Relaxed structures: Cu(111) on TiO2(110) (brookite structure)

The metal film is strained to fit the substrate, and the learned potential PET-MAD placed it. DFT then relaxed the substrate's upper half and the film's two nearest planes, with the rest of the film rigid.

The substrate's slab alone (64 O and 32 Ti atoms), relaxed in r2SCAN+rVV10:
96
Lattice="0 -10.8867 0 10.5028 -5.4434 0 0 0 27.0135" pbc="T T F"
O 4.453 -8.912 5.5
O 4.453 -3.469 5.5
O 9.517 -12.608 5.784
O 9.517 -7.165 5.784
O 1.751 -6.573 5.97
O 1.751 -1.13 5.97
O 7.262 -11.128 6.058
O 1.873 -9.022 6.11
O 7.262 -5.685 6.058
O 1.873 -3.579 6.11
Ti 5.705 -10.09 6.253
Ti 3.38 -7.703 6.277
Ti 5.705 -4.647 6.253
Ti 3.38 -2.26 6.277
O 10.07 -15.337 6.458
O 6.873 -14.084 6.528
O 4.428 -11.62 6.454
O 10.07 -9.893 6.458
O 6.873 -8.641 6.528
O 4.428 -6.177 6.454
Ti 0.331 -7.952 6.616
Ti 0.331 -2.508 6.616
Ti 8.813 -11.247 6.922
Ti 8.813 -5.804 6.922
Ti 1.343 -10.578 7.065
Ti 1.343 -5.135 7.065
O 0.23 -6.454 7.96
O 0.23 -1.01 7.96
O 5.458 -9.988 8.089
O 5.458 -4.544 8.089
O 3.196 -7.663 8.161
O 3.196 -2.22 8.161
Ti 7.026 -14.006 8.275
Ti 7.026 -8.562 8.275
O 8.563 -12.902 8.383
O 2.67 -10.378 8.415
O 8.563 -7.458 8.383
O 2.67 -4.935 8.415
O 0.623 -8.88 8.496
O 0.623 -3.437 8.496
Ti 4.351 -11.425 8.569
O 8.232 -10.222 8.569
Ti 4.351 -5.982 8.569
O 8.232 -4.778 8.569
O 5.742 -12.703 8.73
O 5.742 -7.26 8.73
Ti 10.116 -13.093 9.452
Ti 2.369 -8.681 9.537
Ti 10.116 -7.649 9.452
Ti 2.369 -3.237 9.537
O 6.745 -9.068 10.261
O 6.745 -3.625 10.261
O 4.257 -11.547 10.422
Ti 8.136 -10.345 10.422
O 4.257 -6.103 10.422
Ti 8.136 -4.902 10.422
O 1.359 -7.447 10.493
O 1.359 -2.004 10.493
O 9.817 -11.392 10.575
O 3.923 -8.866 10.607
O 9.817 -5.949 10.575
O 3.923 -3.423 10.607
Ti 5.462 -13.207 10.715
Ti 5.462 -7.764 10.715
O 9.29 -14.107 10.83
O 9.29 -8.663 10.83
O 7.03 -11.783 10.902
O 7.03 -6.34 10.902
O 1.755 -9.874 11.029
O 1.755 -4.431 11.029
Ti 0.64 -11.191 11.924
Ti 0.64 -5.748 11.924
Ti 3.676 -10.522 12.068
Ti 3.676 -5.079 12.068
Ti 1.655 -8.372 12.373
Ti 1.655 -2.929 12.373
O 5.616 -13.13 12.464
O 2.418 -11.877 12.53
O 8.06 -10.151 12.536
O 5.616 -7.687 12.464
O 2.418 -6.434 12.53
O 8.06 -4.707 12.536
Ti 9.108 -14.067 12.715
Ti 6.784 -11.681 12.739
Ti 9.108 -8.624 12.715
Ti 6.784 -6.238 12.739
O 5.226 -10.643 12.934
O 0.112 -7.304 12.879
O 5.226 -5.2 12.934
O 0.112 -1.861 12.879
O 0.235 -9.753 13.019
O 0.235 -4.31 13.019
O 2.971 -9.163 13.205
O 2.971 -3.719 13.205
O 8.036 -12.859 13.494
O 8.036 -7.416 13.494

The strained film alone (84 Cu atoms), relaxed in r2SCAN+rVV10:
84
Lattice="0 -10.8867 0 10.5028 -5.4434 0 0 0 27.0135" pbc="T T F"
Cu 9.268 -14.653 15.736
Cu 6.768 -13.875 15.736
Cu 8.768 -12.32 15.736
Cu 6.268 -11.542 15.736
Cu 3.767 -10.765 15.736
Cu 1.266 -9.987 15.736
Cu 8.268 -9.987 15.736
Cu 5.768 -9.209 15.736
Cu 3.267 -8.432 15.736
Cu 10.269 -8.432 15.736
Cu 0.766 -7.654 15.736
Cu 7.768 -7.654 15.736
Cu 5.267 -6.876 15.736
Cu 2.767 -6.099 15.736
Cu 9.769 -6.099 15.736
Cu 0.266 -5.321 15.736
Cu 7.268 -5.321 15.736
Cu 4.767 -4.544 15.736
Cu 2.267 -3.766 15.736
Cu 4.267 -2.211 15.736
Cu 1.766 -1.433 15.736
Cu 8.174 -13.69 17.778
Cu 5.673 -12.912 17.778
Cu 3.173 -12.135 17.778
Cu 10.175 -12.135 17.778
Cu 7.674 -11.357 17.778
Cu 5.173 -10.579 17.778
Cu 2.673 -9.802 17.778
Cu 9.675 -9.802 17.778
Cu 0.172 -9.024 17.778
Cu 7.174 -9.024 17.778
Cu 4.673 -8.246 17.778
Cu 2.172 -7.469 17.778
Cu 9.174 -7.469 17.778
Cu 6.674 -6.691 17.778
Cu 4.173 -5.914 17.778
Cu 1.672 -5.136 17.778
Cu 8.674 -5.136 17.778
Cu 6.174 -4.358 17.778
Cu 3.673 -3.581 17.778
Cu 1.172 -2.803 17.778
Cu 0.672 -0.47 17.778
Cu 10.086 -15.833 19.828
Cu 9.586 -13.5 19.828
Cu 7.086 -12.723 19.828
Cu 4.585 -11.945 19.828
Cu 2.084 -11.167 19.828
Cu 9.086 -11.167 19.828
Cu 6.585 -10.39 19.828
Cu 4.085 -9.612 19.828
Cu 1.584 -8.834 19.828
Cu 8.586 -8.834 19.828
Cu 6.085 -8.057 19.828
Cu 3.585 -7.279 19.828
Cu 1.084 -6.501 19.828
Cu 8.086 -6.501 19.828
Cu 5.585 -5.724 19.828
Cu 3.084 -4.946 19.828
Cu 0.584 -4.169 19.828
Cu 7.586 -4.169 19.828
Cu 5.085 -3.391 19.828
Cu 2.584 -2.613 19.828
Cu 0.084 -1.836 19.828
Cu 9.086 -14.796 21.884
Cu 6.585 -14.018 21.884
Cu 8.586 -12.463 21.884
Cu 6.085 -11.686 21.884
Cu 3.585 -10.908 21.884
Cu 1.084 -10.13 21.884
Cu 8.086 -10.13 21.884
Cu 5.585 -9.353 21.884
Cu 3.084 -8.575 21.884
Cu 10.086 -8.575 21.884
Cu 0.584 -7.798 21.884
Cu 7.586 -7.798 21.884
Cu 5.085 -7.02 21.884
Cu 2.584 -6.242 21.884
Cu 9.586 -6.242 21.884
Cu 0.084 -5.465 21.884
Cu 7.086 -5.465 21.884
Cu 4.585 -4.687 21.884
Cu 2.084 -3.909 21.884
Cu 4.085 -2.354 21.884
Cu 1.584 -1.577 21.884
